Relaxed surfaces of MoReIr2 (Pmm2)

Miller indices refer to the conventional cell with roughly a = 4.4 Å, b = 2.8 Å, c = 4.8 Å. A slab's termination, or an adsorbate's site, needn't be the most stable one. Unless it was free, the lattice is the bulk crystal's, which may come from another functional.

A (100) slab (4 Ir, 2 Mo and 2 Re atoms), relaxed in r2SCAN with the first 4 atoms held:
8
Lattice="2.7388 0 0 0 4.8126 0 0 0 21.1742" pbc="T T F"
Ir 0 3.263 6.108
Re 1.369 0.766 6.163
Ir 0 1.574 8.238
Mo 1.369 4.017 8.238
Ir 0 3.227 10.449
Re 1.369 0.805 10.513
Ir 0 1.531 12.601
Mo 1.369 4.012 12.59

A (100) slab with H2O added as an adsorbate (2 H, 16 Ir, 8 Mo, 1 O and 8 Re atoms), relaxed in r2SCAN with the first 16 atoms held:
35
Lattice="5.4776 4.8126 0 -5.4776 4.8126 0 0 0 21.1742" pbc="T T F"
Ir -2.739 3.263 6.108
Ir 0 3.263 6.108
Ir 2.739 3.263 6.108
Ir 0 8.075 6.108
Re -4.108 5.579 6.163
Re -1.369 5.579 6.163
Re 1.369 5.579 6.163
Re 4.108 5.579 6.163
Ir 0 1.574 8.238
Mo -4.108 4.017 8.238
Mo -1.369 4.017 8.238
Mo 1.369 4.017 8.238
Mo 4.108 4.017 8.238
Ir -2.739 6.386 8.238
Ir 0 6.386 8.238
Ir 2.739 6.386 8.238
Ir -2.738 3.226 10.449
Ir -0.002 8.04 10.449
Ir 0.007 3.228 10.452
Ir 2.734 3.228 10.451
Re -4.11 5.624 10.511
Re -1.368 5.618 10.502
Re 1.367 5.606 10.519
Re 4.11 5.616 10.503
Ir -0.009 1.521 12.604
Mo -4.11 4.02 12.585
Mo -1.382 4.016 12.574
Mo 1.372 3.981 12.633
Mo 4.123 4.012 12.58
Ir -2.731 6.329 12.602
Ir -0.009 6.371 12.595
Ir 2.745 6.376 12.591
O 1.382 4.033 14.923
H 0.841 4.814 15.121
H 0.871 3.258 15.198

A (100) slab with H2O added as an adsorbate (2 H, 16 Ir, 8 Mo, 1 O and 8 Re atoms), relaxed in r2SCAN with the first 16 atoms held:
35
Lattice="5.4776 4.8126 0 -5.4776 4.8126 0 0 0 21.1742" pbc="T T F"
Ir 0 1.528 6.121
Mo -4.108 4.019 6.12
Mo -1.369 4.019 6.12
Mo 1.369 4.019 6.12
Mo 4.108 4.019 6.12
Ir -2.739 6.34 6.121
Ir 0 6.34 6.121
Ir 2.739 6.34 6.121
Ir -2.739 3.222 8.238
Ir 0 3.222 8.238
Ir 2.739 3.222 8.238
Re -4.108 5.625 8.238
Re -1.369 5.625 8.238
Re 1.369 5.625 8.238
Re 4.108 5.625 8.238
Ir 0 8.034 8.238
Ir -0.007 1.581 10.462
Mo -4.107 4.016 10.493
Mo -1.37 4.01 10.498
Mo 1.367 4.017 10.493
Mo 4.109 4.021 10.519
Ir -2.742 6.395 10.458
Ir 0.003 6.394 10.456
Ir 2.744 6.394 10.459
Re -4.091 5.588 12.538
Re -1.37 5.584 12.542
Re 1.347 5.595 12.537
Ir 2.728 3.237 12.596
Ir -2.744 3.286 12.611
Ir 0.005 3.287 12.611
Re 4.105 5.632 12.584
Ir 0.015 8.051 12.6
O 4.105 5.554 14.868
H -0.887 1.54 15.121
H 4.697 4.808 15.052

A (100) slab with H2O added as an adsorbate (2 H, 16 Ir, 8 Mo, 1 O and 8 Re atoms), relaxed in r2SCAN with the first 16 atoms held:
35
Lattice="5.4776 4.8126 0 -5.4776 4.8126 0 0 0 21.1742" pbc="T T F"
Ir -2.739 3.263 6.108
Ir 0 3.263 6.108
Ir 2.739 3.263 6.108
Ir 0 8.075 6.108
Re -4.108 5.579 6.163
Re -1.369 5.579 6.163
Re 1.369 5.579 6.163
Re 4.108 5.579 6.163
Ir 0 1.574 8.238
Mo -4.108 4.017 8.238
Mo -1.369 4.017 8.238
Mo 1.369 4.017 8.238
Mo 4.108 4.017 8.238
Ir -2.739 6.386 8.238
Ir 0 6.386 8.238
Ir 2.739 6.386 8.238
Ir 0 3.235 10.435
Ir -2.743 3.228 10.453
Ir 2.743 3.229 10.455
Re -4.101 5.61 10.515
Re -1.383 5.624 10.504
Re 1.382 5.624 10.505
Re 4.1 5.611 10.515
Ir 0 8.04 10.457
Ir -0.001 1.614 12.576
Mo -4.124 4.003 12.614
Mo -1.385 4.019 12.587
Mo 1.383 4.019 12.587
Mo 4.121 4.003 12.613
Ir -2.74 6.346 12.608
Ir -0.001 6.297 12.584
Ir 2.739 6.347 12.608
O 0.005 8.825 14.62
H -5.46 4.821 15.154
H 0.021 8.035 15.182

A (100) slab with NH3 added as an adsorbate (3 H, 16 Ir, 8 Mo, 1 N and 8 Re atoms), relaxed in r2SCAN with the first 16 atoms held:
36
Lattice="5.4776 4.8126 0 -5.4776 4.8126 0 0 0 21.1742" pbc="T T F"
Ir 0 1.528 6.121
Mo -4.108 4.019 6.12
Mo -1.369 4.019 6.12
Mo 1.369 4.019 6.12
Mo 4.108 4.019 6.12
Ir -2.739 6.34 6.121
Ir 0 6.34 6.121
Ir 2.739 6.34 6.121
Ir -2.739 3.222 8.238
Ir 0 3.222 8.238
Ir 2.739 3.222 8.238
Re -4.108 5.625 8.238
Re -1.369 5.625 8.238
Re 1.369 5.625 8.238
Re 4.108 5.625 8.238
Ir 0 8.034 8.238
Ir 0.007 1.581 10.457
Mo -4.108 4.022 10.524
Mo -1.367 4.016 10.493
Mo 1.37 4.007 10.499
Mo 4.106 4.016 10.493
Ir -2.746 6.394 10.457
Ir -0.003 6.393 10.456
Ir 2.742 6.393 10.456
Re -1.349 5.59 12.536
Re 1.371 5.581 12.544
Re 4.086 5.591 12.536
Ir -2.723 3.231 12.595
Ir -0.008 3.29 12.614
Ir 2.747 3.29 12.614
Re -4.109 5.635 12.606
Ir -0.016 8.042 12.595
N -4.109 5.563 14.845
H 1.347 1.702 15.198
H -4.92 5.061 15.191
H -3.273 5.101 15.186

A (100) slab with NH3 added as an adsorbate (3 H, 16 Ir, 8 Mo, 1 N and 8 Re atoms), relaxed in r2SCAN with the first 16 atoms held:
36
Lattice="5.4776 4.8126 0 -5.4776 4.8126 0 0 0 21.1742" pbc="T T F"
Ir -2.739 3.263 6.108
Ir 0 3.263 6.108
Ir 2.739 3.263 6.108
Ir 0 8.075 6.108
Re -4.108 5.579 6.163
Re -1.369 5.579 6.163
Re 1.369 5.579 6.163
Re 4.108 5.579 6.163
Ir 0 1.574 8.238
Mo -4.108 4.017 8.238
Mo -1.369 4.017 8.238
Mo 1.369 4.017 8.238
Mo 4.108 4.017 8.238
Ir -2.739 6.386 8.238
Ir 0 6.386 8.238
Ir 2.739 6.386 8.238
Ir -2.738 3.227 10.448
Ir 0.008 3.229 10.448
Ir 2.731 3.229 10.448
Ir -0.001 8.04 10.448
Re -4.108 5.626 10.513
Re -1.371 5.618 10.501
Re 1.369 5.605 10.523
Re 4.11 5.617 10.501
Ir -0.013 1.515 12.607
Mo -4.108 4.021 12.585
Mo -1.386 4.014 12.572
Mo 4.124 4.014 12.572
Ir -2.726 6.328 12.606
Ir -0.011 6.377 12.591
Ir 2.75 6.377 12.591
Mo 1.369 3.978 12.658
N 1.367 4.012 14.943
H 1.361 3.06 15.297
H 0.55 4.502 15.29
H 2.191 4.49 15.29

A (100) slab with NH3 added as an adsorbate (3 H, 16 Ir, 8 Mo, 1 N and 8 Re atoms), relaxed in r2SCAN with the first 16 atoms held:
36
Lattice="5.4776 4.8126 0 -5.4776 4.8126 0 0 0 21.1742" pbc="T T F"
Ir -2.739 3.263 6.108
Ir 0 3.263 6.108
Ir 2.739 3.263 6.108
Ir 0 8.075 6.108
Re -4.108 5.579 6.163
Re -1.369 5.579 6.163
Re 1.369 5.579 6.163
Re 4.108 5.579 6.163
Ir 0 1.574 8.238
Mo -4.108 4.017 8.238
Mo -1.369 4.017 8.238
Mo 1.369 4.017 8.238
Mo 4.108 4.017 8.238
Ir -2.739 6.386 8.238
Ir 0 6.386 8.238
Ir 2.739 6.386 8.238
Ir 0 8.026 10.432
Ir -2.737 3.223 10.451
Ir 0 3.213 10.467
Ir 2.737 3.223 10.451
Re -4.118 5.616 10.517
Re -1.365 5.613 10.512
Re 1.365 5.613 10.512
Re 4.118 5.616 10.517
Mo -4.069 3.981 12.557
Mo -1.385 4.046 12.579
Mo 1.385 4.046 12.579
Mo 4.069 3.981 12.557
Ir -2.724 6.343 12.603
Ir 2.724 6.343 12.603
Ir 0 6.36 12.622
Ir 0 1.585 12.67
N 0 1.511 14.855
H 0 0.557 15.2
H -0.831 1.977 15.206
H 0.831 1.977 15.206
